Relaxed structures from a DFT study of these cases:
- the reaction C6H6N* + H2O → aniline + OH* at a full inhibitor layer of aniline (bound by aniline + OH* → C6H6N* + H2O; 3.9 per nm²) on amorphous Ta2O5 with 4.7 OH per nm²
- H2O adsorbed on a full inhibitor layer of aniline (bound by aniline + OH* → C6H6N* + H2O; 3.9 per nm²) on amorphous Ta2O5 with 4.7 OH per nm²

They can include metastable forms and reference structures, such as a clean host or a free molecule. Learned potentials proposed many of the starting structures, and made any amorphous part.

A slab (C30H39N5O62Ta24), relaxed in r2SCAN+rVV10 with the first 49 atoms held:
160
Lattice="11.1278 0 0 -0.443 11.4116 0 0 0 32.5" pbc="T T F"
H 3.724 9.519 6
H 2.882 7.387 6.176
O 2.842 9.295 6.318
O 2.924 6.495 6.567
H 0.595 9.244 6.573
H 1.854 0.684 7.546
O 0.745 9.534 7.479
H 6.773 5.905 7.679
O 9.882 7.999 7.74
O 7.698 6.181 7.752
O 4.599 10.291 7.785
O 2.536 0.328 8.125
O 4.84 5.154 8.054
Ta 2.679 9.712 8.248
Ta 3.183 6.081 8.387
O 7.596 0.341 8.471
O 9.711 10.951 8.577
H 5.228 4.593 8.747
O 1.61 5.16 8.701
O 10.525 2.332 8.774
O 10.202 5.142 8.752
Ta 9.133 6.652 8.841
O 3.209 7.957 8.753
Ta 5.841 0.005 9.033
O 1.934 2.64 8.963
Ta 10.502 9.309 9.037
O 4.866 1.625 9.154
Ta 9.224 1.087 9.33
Ta 0.371 3.85 9.551
O 7.918 2.576 9.663
O 1.227 9.525 9.707
Ta 3.028 1.444 9.814
O 8.508 8.423 9.819
O 3.427 10.754 9.916
O -0.254 7.551 10.129
O 3.652 5.793 10.381
O 8.093 5.995 10.474
O 5.946 4.169 10.618
O 5.814 10.594 10.649
Ta 7.89 4.029 10.814
O 9.86 3.814 10.904
O 9.649 0.663 11.041
O 5.704 8.032 10.97
O 10.435 9.963 11.014
O 1.763 1.004 11.234
O 3.557 2.826 11.165
O 1.224 3.877 11.188
Ta 7.494 7.897 11.373
O 2.809 8.551 11.393
Ta 4.326 4.606 11.545
Ta 0.82 8.42 11.562
Ta 4.368 9.516 11.558
Ta -0.256 11.365 12.269
O 1.36 6.808 12.5
O 3.814 11.186 12.522
O -0.065 1.991 12.6
O 7.981 3.499 12.567
O 7.622 9.366 12.558
Ta 1.921 2.709 12.699
O 1.012 9.974 12.722
O 10.285 8.052 12.754
O 2.912 4.633 12.94
O 5.38 5.52 12.876
Ta 10.026 3.581 12.999
O 9.956 5.425 12.981
O 7.743 6.806 13
O 4.832 8.915 13.271
O 3.551 2.335 13.688
O 9.631 10.94 13.654
O 1.663 0.856 13.774
O 0.767 3.925 13.807
H 8.177 1.385 14.008
Ta 3.541 0.417 14.077
Ta 1.816 5.839 14.104
Ta 9.7 6.971 14.106
O 7.633 0.601 14.162
Ta 6.547 5.893 14.295
Ta 8.048 10.094 14.313
O 9.289 3.137 14.694
O 2.897 7.36 14.689
O 0.185 6.499 14.99
O 8.752 8.474 14.978
O 6.376 4.181 15.146
Ta 4.218 8.603 15.089
O 3.114 10.154 15.089
H 10.868 0.781 15.242
H 3.373 4.051 15.239
O 8.373 5.691 15.181
O 5.702 7.187 15.239
O 4.983 0.925 15.309
O 6.213 10.018 15.252
N 2.756 4.773 15.608
Ta 8.035 3.838 16.039
Ta 6.622 0.408 16.061
C 10.839 0.839 16.317
H 1.52 1.988 16.413
N 8.326 10.901 16.384
O 7.45 2.093 16.494
H 10.702 3.284 16.746
C 9.812 0.208 17.026
C 0.723 1.523 16.989
O 10.016 3.926 17.013
C 2.813 4.798 16.984
H 8.072 10.132 17.004
H 4.362 3.307 17.105
N 4.357 8.498 17.129
H 1.933 9.662 17.072
H 1.273 6.29 17.222
H 9.622 6.377 17.234
H 5.202 8.025 17.437
C 3.705 3.958 17.678
C 1.958 5.625 17.737
N 7.562 4.742 17.782
N 6.01 0.066 17.926
H 10.176 4.17 17.933
H 4.935 10.673 17.946
C 9.035 6.658 18.098
C 2.271 9.367 18.057
H 6.733 4.314 18.195
C 3.524 8.751 18.212
C 9.825 0.304 18.425
C 0.721 1.628 18.379
C 7.939 5.873 18.493
H 10.214 8.398 18.465
H 7.717 1.933 18.818
C 9.364 7.811 18.796
H 1.509 2.169 18.89
H 0.518 10.101 19.023
H 8.588 11.238 18.99
C 10.819 1.015 19.088
C 3.732 3.942 19.065
C 1.992 5.597 19.122
C 5.957 0.741 19.151
C 1.47 9.603 19.165
C 6.907 1.712 19.498
C 3.929 8.384 19.506
H 4.417 3.274 19.577
C 7.204 6.277 19.62
H 4.893 7.903 19.632
H 1.332 6.256 19.677
C 2.875 4.758 19.799
H 3.733 11.134 19.8
H 6.35 5.681 19.932
C 8.626 8.209 19.906
C 4.928 0.458 20.06
H 10.794 1.076 20.171
C 7.546 7.429 20.312
C 1.874 9.227 20.443
H 8.893 9.105 20.452
C 3.113 8.612 20.601
C 6.823 2.374 20.716
H 2.899 4.744 20.883
H 7.57 3.121 20.961
H 6.962 7.724 21.177
C 4.86 1.119 21.277
H 1.236 9.411 21.298
C 5.804 2.083 21.617
H 3.45 8.311 21.586
H 4.053 0.88 21.96
H 5.747 2.598 22.568

A slab (C30H39N5O62Ta24), relaxed in r2SCAN+rVV10 with the first 49 atoms held:
160
Lattice="11.1278 0 0 -0.443 11.4116 0 0 0 32.5" pbc="T T F"
H 3.724 9.519 6
H 2.882 7.387 6.176
O 2.842 9.295 6.318
O 2.924 6.495 6.567
H 0.595 9.244 6.573
H 1.854 0.684 7.546
O 0.745 9.534 7.479
H 6.773 5.905 7.679
O 9.882 7.999 7.74
O 7.698 6.181 7.752
O 4.599 10.291 7.785
O 2.536 0.328 8.125
O 4.84 5.154 8.054
Ta 2.679 9.712 8.248
Ta 3.183 6.081 8.387
O 7.596 0.341 8.471
O 9.711 10.951 8.577
H 5.228 4.593 8.747
O 1.61 5.16 8.701
O 10.525 2.332 8.774
O 10.202 5.142 8.752
Ta 9.133 6.652 8.841
O 3.209 7.957 8.753
Ta 5.841 0.005 9.033
O 1.934 2.64 8.963
Ta 10.502 9.309 9.037
O 4.866 1.625 9.154
Ta 9.224 1.087 9.33
Ta 0.371 3.85 9.551
O 7.918 2.576 9.663
O 1.227 9.525 9.707
Ta 3.028 1.444 9.814
O 8.508 8.423 9.819
O 3.427 10.754 9.916
O -0.254 7.551 10.129
O 3.652 5.793 10.381
O 8.093 5.995 10.474
O 5.946 4.169 10.618
O 5.814 10.594 10.649
Ta 7.89 4.029 10.814
O 9.86 3.814 10.904
O 9.649 0.663 11.041
O 5.704 8.032 10.97
O 10.435 9.963 11.014
O 1.763 1.004 11.234
O 3.557 2.826 11.165
O 1.224 3.877 11.188
Ta 7.494 7.897 11.373
O 2.809 8.551 11.393
Ta 4.326 4.606 11.545
Ta 0.82 8.421 11.563
Ta 4.368 9.515 11.558
Ta -0.257 11.365 12.27
O 1.366 6.812 12.507
O 3.812 11.184 12.524
O -0.066 1.992 12.6
O 7.98 3.506 12.569
O 7.622 9.366 12.557
Ta 1.921 2.707 12.698
O 1.015 9.974 12.72
O 10.288 8.053 12.754
O 2.912 4.63 12.941
O 5.381 5.521 12.874
Ta 10.025 3.583 13
O 9.963 5.426 12.979
O 7.747 6.805 12.999
O 4.826 8.913 13.274
O 3.549 2.331 13.692
O 9.634 10.939 13.654
O 1.659 0.855 13.772
O 0.768 3.923 13.809
H 8.207 1.392 14.039
Ta 3.536 0.412 14.079
Ta 1.814 5.833 14.107
Ta 9.702 6.972 14.106
O 7.651 0.612 14.171
Ta 6.549 5.894 14.291
Ta 8.048 10.093 14.314
O 9.288 3.14 14.695
O 2.892 7.355 14.709
O 0.184 6.496 14.993
O 8.756 8.474 14.979
O 6.377 4.185 15.15
Ta 4.212 8.601 15.09
O 3.105 10.151 15.094
H 10.819 0.841 15.225
H 3.365 4.037 15.237
O 8.375 5.695 15.181
O 5.704 7.191 15.23
O 6.22 10.024 15.241
O 4.983 0.916 15.309
N 2.76 4.767 15.607
Ta 8.036 3.844 16.043
Ta 6.627 0.414 16.058
C 10.825 0.863 16.302
H 1.491 2.036 16.377
N 8.332 10.898 16.387
O 7.453 2.098 16.493
H 10.69 3.263 16.778
C 9.828 0.193 17.02
C 0.721 1.539 16.964
O 10.014 3.925 17.022
C 2.842 4.808 16.982
H 8.077 10.129 17.007
H 4.384 3.308 17.093
N 4.398 8.514 17.126
H 1.946 9.618 17.138
H 1.313 6.309 17.23
H 9.604 6.397 17.231
H 5.265 8.068 17.41
C 3.742 3.971 17.67
C 2.007 5.649 17.74
N 7.56 4.745 17.786
N 6.019 0.088 17.927
H 10.175 4.206 17.931
H 4.908 10.725 17.949
C 9.052 6.642 18.128
C 2.325 9.343 18.115
H 6.73 4.318 18.197
C 3.599 8.762 18.232
C 9.888 0.241 18.421
C 0.761 1.597 18.356
C 7.966 5.844 18.529
H 10.249 8.362 18.524
H 7.806 1.881 18.812
H 1.557 2.135 18.859
C 9.412 7.763 18.863
H 8.677 11.144 18.995
C 10.892 0.944 19.075
C 3.798 3.975 19.056
C 2.07 5.642 19.125
H 0.585 10.034 19.135
C 6.002 0.76 19.154
C 1.555 9.566 19.248
C 6.989 1.695 19.494
C 4.062 8.426 19.516
H 4.489 3.311 19.564
H 5.045 7.978 19.614
C 7.273 6.204 19.698
H 1.425 6.313 19.684
C 2.962 4.809 19.796
H 3.746 11.218 19.813
H 6.427 5.6 20.014
C 8.716 8.115 20.015
C 4.968 0.516 20.068
H 10.903 0.968 20.16
C 7.648 7.323 20.426
C 2.015 9.215 20.514
C 3.277 8.641 20.636
H 9.007 8.988 20.587
C 6.933 2.365 20.709
H 7.708 3.085 20.95
H 3.009 4.811 20.878
C 4.928 1.184 21.282
H 7.096 7.58 21.323
H 1.401 9.388 21.39
C 5.906 2.116 21.614
H 3.658 8.364 21.613
H 4.115 0.978 21.97
H 5.871 2.64 22.561

A slab (C30H37N5O61Ta24), relaxed in r2SCAN+rVV10 with the first 49 atoms held:
157
Lattice="11.1278 0 0 -0.443 11.4116 0 0 0 32.5" pbc="T T F"
H 3.724 9.519 6
H 2.882 7.387 6.176
O 2.842 9.295 6.318
O 2.924 6.495 6.567
H 0.595 9.244 6.573
H 1.854 0.684 7.546
O 0.745 9.534 7.479
H 6.773 5.905 7.679
O 9.882 7.999 7.74
O 7.698 6.181 7.752
O 4.599 10.291 7.785
O 2.536 0.328 8.125
O 4.84 5.154 8.054
Ta 2.679 9.712 8.248
Ta 3.183 6.081 8.387
O 7.596 0.341 8.471
O 9.711 10.951 8.577
H 5.228 4.593 8.747
O 1.61 5.16 8.701
O 10.525 2.332 8.774
O 10.202 5.142 8.752
Ta 9.133 6.652 8.841
O 3.209 7.957 8.753
Ta 5.841 0.005 9.033
O 1.934 2.64 8.963
Ta 10.502 9.309 9.037
O 4.866 1.625 9.154
Ta 9.224 1.087 9.33
Ta 0.371 3.85 9.551
O 7.918 2.576 9.663
O 1.227 9.525 9.707
Ta 3.028 1.444 9.814
O 8.508 8.423 9.819
O 3.427 10.754 9.916
O -0.254 7.551 10.129
O 3.652 5.793 10.381
O 8.093 5.995 10.474
O 5.946 4.169 10.618
O 5.814 10.594 10.649
Ta 7.89 4.029 10.814
O 9.86 3.814 10.904
O 9.649 0.663 11.041
O 5.704 8.032 10.97
O 10.435 9.963 11.014
O 1.763 1.004 11.234
O 3.557 2.826 11.165
O 1.224 3.877 11.188
Ta 7.494 7.897 11.373
O 2.809 8.551 11.393
Ta 4.324 4.611 11.546
Ta 0.822 8.418 11.566
Ta 4.367 9.515 11.561
Ta -0.261 11.365 12.275
O 1.372 6.809 12.497
O 7.63 9.367 12.54
O 3.8 11.178 12.524
O -0.07 1.995 12.591
O 8.004 3.472 12.574
Ta 1.929 2.701 12.693
O 1.016 9.981 12.721
O 10.301 8.065 12.78
O 2.918 4.625 12.93
O 5.368 5.554 12.865
Ta 10.066 3.614 12.977
O 9.946 5.454 12.954
O 7.736 6.814 13.001
O 4.816 8.909 13.276
H 7.954 1.323 13.736
O 3.548 2.319 13.683
O 9.617 10.944 13.657
O 1.638 0.863 13.772
O 0.781 3.938 13.79
Ta 3.506 0.399 14.076
O 7.525 0.529 14.076
Ta 1.839 5.842 14.109
Ta 9.703 6.977 14.119
Ta 6.518 5.939 14.293
Ta 8.04 10.094 14.304
O 9.392 3.24 14.735
O 2.894 7.362 14.715
O 0.192 6.487 14.981
O 8.723 8.461 14.97
Ta 4.208 8.626 15.105
O 3.065 10.143 15.093
H 10.577 1.107 15.214
H 3.355 3.996 15.204
O 6.292 4.228 15.152
O 8.335 5.683 15.169
O 6.185 9.98 15.25
O 4.935 0.891 15.317
O 5.686 7.213 15.263
N 2.811 4.773 15.573
Ta 7.985 3.786 15.889
Ta 6.579 0.364 16.049
C 10.623 1.077 16.289
N 8.293 10.901 16.349
O 7.42 2.057 16.375
H 1.069 2.525 16.384
C 3 4.882 16.937
C 9.752 0.248 16.995
C 0.421 1.87 16.959
H 4.479 3.319 17.024
H 8.076 10.112 16.958
N 4.386 8.572 17.142
H 10.389 5.739 17.192
H 1.562 6.461 17.196
H 1.956 9.715 17.176
H 5.248 8.114 17.422
C 3.91 4.042 17.604
N 8.158 4.427 17.749
C 2.262 5.802 17.698
N 6.002 0.125 17.932
C 9.754 6.244 17.911
H 4.843 10.808 18
H -0.065 7.925 18.126
C 2.362 9.485 18.154
C 0.513 1.841 18.346
C 8.566 5.639 18.322
C 3.631 8.894 18.26
C 9.86 0.209 18.391
H 7.54 3.904 18.371
C 10.137 7.464 18.449
H 7.95 1.771 18.742
H 1.234 2.467 18.86
C 4.068 4.123 18.979
H 8.735 10.99 18.953
C 6.052 0.84 19.134
C 10.791 0.998 19.056
C 2.414 5.864 19.073
H 0.65 10.223 19.184
C 7.778 6.258 19.298
C 1.624 9.762 19.296
C 7.12 1.695 19.431
C 9.357 8.079 19.423
H 4.767 3.46 19.475
C 4.132 8.619 19.545
H 6.849 5.788 19.61
H 1.825 6.578 19.638
H 5.112 8.16 19.635
C 3.318 5.029 19.725
H 4.173 0.066 19.84
C 8.181 7.468 19.847
H 9.678 9.015 19.863
C 5.015 0.71 20.067
H 10.842 0.959 20.138
C 7.144 2.4 20.628
H 7.572 7.937 20.613
C 2.116 9.461 20.562
C 3.381 8.89 20.676
H 7.989 3.047 20.842
H 3.436 5.081 20.801
C 5.053 1.412 21.262
H 1.526 9.672 21.446
C 6.114 2.264 21.553
H 3.787 8.654 21.653
H 4.237 1.298 21.966
H 6.139 2.812 22.487

A slab (C24H32N4O62Ta24), relaxed in r2SCAN+rVV10 with the first 49 atoms held:
146
Lattice="11.1278 0 0 -0.443 11.4116 0 0 0 32.5" pbc="T T F"
H 3.724 9.519 6
H 2.882 7.387 6.176
O 2.842 9.295 6.318
O 2.924 6.495 6.567
H 0.595 9.244 6.573
H 1.854 0.684 7.546
O 0.745 9.534 7.479
H 6.773 5.905 7.679
O 9.882 7.999 7.74
O 7.698 6.181 7.752
O 4.599 10.291 7.785
O 2.536 0.328 8.125
O 4.84 5.154 8.054
Ta 2.679 9.712 8.248
Ta 3.183 6.081 8.387
O 7.596 0.341 8.471
O 9.711 10.951 8.577
H 5.228 4.593 8.747
O 1.61 5.16 8.701
O 10.525 2.332 8.774
O 10.202 5.142 8.752
Ta 9.133 6.652 8.841
O 3.209 7.957 8.753
Ta 5.841 0.005 9.033
O 1.934 2.64 8.963
Ta 10.502 9.309 9.037
O 4.866 1.625 9.154
Ta 9.224 1.087 9.33
Ta 0.371 3.85 9.551
O 7.918 2.576 9.663
O 1.227 9.525 9.707
Ta 3.028 1.444 9.814
O 8.508 8.423 9.819
O 3.427 10.754 9.916
O -0.254 7.551 10.129
O 3.652 5.793 10.381
O 8.093 5.995 10.474
O 5.946 4.169 10.618
O 5.814 10.594 10.649
Ta 7.89 4.029 10.814
O 9.86 3.814 10.904
O 9.649 0.663 11.041
O 5.704 8.032 10.97
O 10.435 9.963 11.014
O 1.763 1.004 11.234
O 3.557 2.826 11.165
O 1.224 3.877 11.188
Ta 7.494 7.897 11.373
O 2.809 8.551 11.393
Ta 4.323 4.604 11.554
Ta 0.822 8.417 11.563
Ta 4.366 9.519 11.557
Ta -0.26 11.359 12.278
O 1.354 6.807 12.484
O 7.629 9.367 12.543
O 3.799 11.186 12.516
O -0.066 1.988 12.582
O 8.007 3.481 12.571
Ta 1.927 2.7 12.699
O 1.014 9.979 12.728
O 10.284 8.071 12.755
Ta 10.078 3.617 12.938
O 2.912 4.638 12.938
O 5.4 5.437 12.934
O 9.955 5.453 12.952
O 7.729 6.808 13.008
O 4.833 8.923 13.264
H 7.965 1.318 13.724
O 3.546 2.331 13.677
O 9.614 10.946 13.659
O 1.642 0.868 13.779
O 0.768 3.931 13.786
Ta 3.516 0.407 14.072
O 7.525 0.526 14.053
Ta 1.836 5.859 14.11
Ta 9.705 6.99 14.107
Ta 6.545 5.91 14.341
Ta 8.03 10.099 14.302
O 9.363 3.167 14.687
O 2.926 7.366 14.658
O 0.195 6.514 14.972
O 8.73 8.47 14.974
Ta 4.231 8.632 15.096
O 3.091 10.15 15.086
H 10.642 1.047 15.238
O 8.402 5.684 15.168
O 4.943 0.925 15.289
H 3.334 4.045 15.27
O 5.722 7.234 15.253
O 6.178 9.994 15.26
O 6.375 4.32 15.402
N 2.729 4.787 15.617
Ta 8.149 3.791 15.948
Ta 6.583 0.402 16.04
C 10.612 1.095 16.314
O 7.443 2.067 16.347
H 1.038 2.566 16.416
N 8.285 10.923 16.35
C 9.7 0.306 17.015
C 0.352 1.947 16.988
C 2.763 4.824 16.999
H 1.86 9.629 17.028
H 8.048 10.15 16.969
N 4.295 8.5 17.135
H 4.295 3.318 17.157
H 1.235 6.334 17.197
H 5.121 8.007 17.459
O 8.866 4.196 17.634
C 3.631 3.977 17.711
C 1.911 5.672 17.726
N 5.959 0.09 17.896
H 4.884 10.698 17.922
H 9.653 3.787 18.027
C 2.193 9.369 18.025
C 3.449 8.77 18.207
C 9.712 0.36 18.415
C 0.342 2.021 18.379
H 7.617 2.024 18.737
H 1.031 2.679 18.897
H 0.412 10.095 18.949
H 8.562 11.169 18.976
C 5.906 0.775 19.119
C 10.585 1.208 19.085
C 3.639 3.975 19.097
C 1.925 5.659 19.112
C 1.373 9.622 19.115
C 6.835 1.772 19.439
C 3.843 8.432 19.512
H 4.313 3.311 19.624
H 1.268 6.332 19.651
H 4.806 7.954 19.664
C 2.785 4.814 19.809
H 3.716 11.13 19.795
C 4.901 0.467 20.044
H 10.567 1.236 20.169
C 1.772 9.281 20.405
C 3.012 8.679 20.592
C 6.765 2.425 20.661
H 7.495 3.194 20.888
H 2.795 4.813 20.892
C 4.845 1.123 21.264
H 1.124 9.48 21.25
C 5.778 2.102 21.587
H 3.34 8.402 21.587
H 4.057 0.867 21.963
H 5.733 2.612 22.541
